Relaxed crystal structures

CdTe (F-43m), relaxed in r2SCAN+D4:
{"group": "F-43m", "cell": {"a": 6.532}, "sites": [["Cd", "4a", 0, 0, 0], ["Te", "4c", 0.25, 0.25, 0.25]]}

HgTe (P3121), relaxed in r2SCAN+D4:
{"group": "P3_121", "cell": {"a": 4.597, "c": 10.319}, "sites": [["Hg", "3a", 0.6719, 0, "1/3"], ["Te", "3b", 0.5235, 0, "5/6"]]}

IrAsTe (Pmn21), relaxed in r2SCAN+D4:
{"group": "Pmn2_1", "cell": {"a": 3.927, "b": 5.045, "c": 6.191}, "sites": [["Ir", "2a", 0, 0.2689, 0], ["As", "2a", 0, 0.469, 0.3654], ["Te", "2a", 0, 0.044, 0.6197]]}

CuIrTe2 (P3m1), relaxed in r2SCAN+D4:
{"group": "P3m1", "cell": {"a": 4.004, "c": 6.547}, "sites": [["Ir", "1a", 0, 0, 0], ["Te", "1b", "1/3", "2/3", 0.1934], ["Te", "1c", "2/3", "1/3", 0.7725], ["Cu", "1b", "1/3", "2/3", 0.5722]]}

CuIrTe2 (P-3m1), relaxed in r2SCAN+D4:
{"group": "P-3m1", "cell": {"a": 4.188, "c": 5.347}, "sites": [["Ir", "1a", 0, 0, 0], ["Cu", "1b", 0, 0, 0.5], ["Te", "2d", "1/3", "2/3", 0.233]]}

HgTe (Pnma), relaxed in r2SCAN+D4:
{"group": "Pnma", "cell": {"a": 7.847, "b": 7.133, "c": 4.786}, "sites": [["Hg", "4c", 0.1052, 0.25, 0.2448], ["Te", "4c", 0.3519, 0.25, 0.6317]]}

HgTe (P3121), relaxed in rVV10:
{"group": "P3_121", "cell": {"a": 4.651, "c": 10.506}, "sites": [["Hg", "3a", 0.6664, 0, "1/3"], ["Te", "3b", 0.5347, 0, "5/6"]]}
